Relaxed structures from a DFT study of a stack of α-In2Se3 (fourfold side down), α-In2Se3 (fourfold side up) and α-In2Se3 (fourfold side down) (bottom to top) in AbBcA CbAaC BcCaB stacking; sites lettered from the bottom, anions in capitals

They can include metastable forms, forms that only their symmetry keeps from distorting, and reference structures, such as a clean host or a free molecule. Many lattices were held, and may come from another functional.

A free-standing sheet (6 In and 9 Se atoms), relaxed in r2SCAN+rVV10:
15
Lattice="3.4881 -2.0138 0 3.4881 2.0138 0 0 0 41" pbc="T T F"
Se 0 0 7.286
In 2.325 0 8.531
Se 2.325 0 11.041
In 4.651 0 12.725
Se 0 0 14.039
Se 4.651 0 17.103
In 2.325 0 18.417
Se 0 0 20.102
In 0 0 22.611
Se 4.651 0 23.854
Se 2.325 0 26.982
In 4.651 0 28.225
Se 4.651 0 30.734
In 0 0 32.421
Se 2.325 0 33.734

A free-standing sheet (6 In and 9 Se atoms), relaxed in rev-vdW-DF2:
15
Lattice="3.5131 -2.0283 0 3.5131 2.0283 0 0 0 41" pbc="T T F"
Se 0 0 7.297
In 2.342 0 8.564
Se 2.342 0 11.105
In 4.684 0 12.785
Se 0 0 14.127
Se 4.684 0 17.05
In 2.342 0 18.39
Se 0 0 20.071
In 0 0 22.611
Se 4.684 0 23.878
Se 2.342 0 26.909
In 4.684 0 28.178
Se 4.684 0 30.718
In 0 0 32.401
Se 2.342 0 33.738

A free-standing sheet (6 In and 9 Se atoms), relaxed in optB86b-vdW:
15
Lattice="3.505 -2.0236 0 3.505 2.0236 0 0 0 41" pbc="T T F"
Se 0 0 7.292
In 2.337 0 8.562
Se 2.337 0 11.101
In 4.673 0 12.781
Se 0 0 14.125
Se 4.673 0 17.052
In 2.337 0 18.393
Se 0 0 20.074
In 0 0 22.612
Se 4.673 0 23.882
Se 2.337 0 26.91
In 4.673 0 28.182
Se 4.673 0 30.718
In 0 0 32.402
Se 2.337 0 33.74

A free-standing sheet (6 In and 9 Se atoms), relaxed in LDA:
15
Lattice="3.4482 -1.9908 0 3.4482 1.9908 0 0 0 41" pbc="T T F"
Se 0 0 7.609
In 2.299 0 8.854
Se 2.299 0 11.355
In 4.598 0 12.997
Se 0 0 14.322
Se 4.598 0 17.108
In 2.299 0 18.431
Se 0 0 20.074
In 0 0 22.575
Se 4.598 0 23.824
Se 2.299 0 26.714
In 4.598 0 27.964
Se 4.598 0 30.463
In 0 0 32.109
Se 2.299 0 33.424
